Relaxed structures from a DFT study of the etch step CCl4(g) → CCl (on 3 Mo) + 3 Cl (each on 3 Mo) (CCl4 breaking its C-Cl bond) on bare Mo(110)

They can include metastable forms and reference structures, such as a clean host or a free molecule. Learned potentials proposed many of the starting structures, and made any amorphous part.

A slab (CCl4Mo64), relaxed in r2SCAN+rVV10 with the first 32 atoms held:
69
Lattice="10.8912 0 0 -3.6304 10.2683 0 0 0 25" pbc="T T F"
Mo 0.908 1.284 6
Mo 3.63 1.284 6
Mo 6.353 1.284 6
Mo 9.076 1.284 6
Mo 0 3.851 6
Mo 2.723 3.851 6
Mo 5.446 3.851 6
Mo 8.168 3.851 6
Mo -0.908 6.418 6
Mo 1.815 6.418 6
Mo 4.538 6.418 6
Mo 7.261 6.418 6
Mo -1.815 8.985 6
Mo 0.908 8.985 6
Mo 3.63 8.985 6
Mo 6.353 8.985 6
Mo 0 0 8.223
Mo 2.723 0 8.223
Mo 5.446 0 8.223
Mo 8.168 0 8.223
Mo -0.908 2.567 8.223
Mo 1.815 2.567 8.223
Mo 4.538 2.567 8.223
Mo 7.261 2.567 8.223
Mo -1.815 5.134 8.223
Mo 0.908 5.134 8.223
Mo 3.63 5.134 8.223
Mo 6.353 5.134 8.223
Mo -2.723 7.701 8.223
Mo 0 7.701 8.223
Mo 2.723 7.701 8.223
Mo 5.446 7.701 8.223
Mo 3.622 1.274 10.446
Mo 9.076 1.281 10.443
Mo 2.72 3.834 10.449
Mo 0.016 3.862 10.421
Mo 1.815 6.422 10.447
Mo 7.248 6.438 10.439
Mo -1.837 8.979 10.442
Mo 3.628 8.965 10.419
Mo 6.355 9.013 10.425
Mo 0.907 1.285 10.457
Mo 6.345 1.286 10.478
Mo 5.459 3.862 10.49
Mo 8.174 3.865 10.47
Mo -0.911 6.42 10.456
Mo 4.552 6.419 10.46
Mo 0.903 8.987 10.466
Mo 2.671 0.039 12.604
Mo -0.866 2.569 12.612
Mo 1.757 2.622 12.582
Mo 0.91 5.136 12.592
Mo 3.515 5.172 12.597
Mo 9.057 5.153 12.569
Mo 0 7.673 12.572
Mo 2.659 7.731 12.6
Mo 5.42 7.746 12.586
Mo 8.148 7.679 12.565
Mo -3.553 10.236 12.597
Mo 1.874 10.212 12.604
Mo 4.545 10.232 12.607
Mo 4.532 2.581 12.698
Mo 7.313 2.561 12.663
Mo 6.358 5.086 12.735
C 5.976 3.413 13.984
Cl 4.132 0.77 14.519
Cl 8.736 1.517 14.526
Cl 4.859 6.266 14.505
Cl 5.932 3.409 15.723
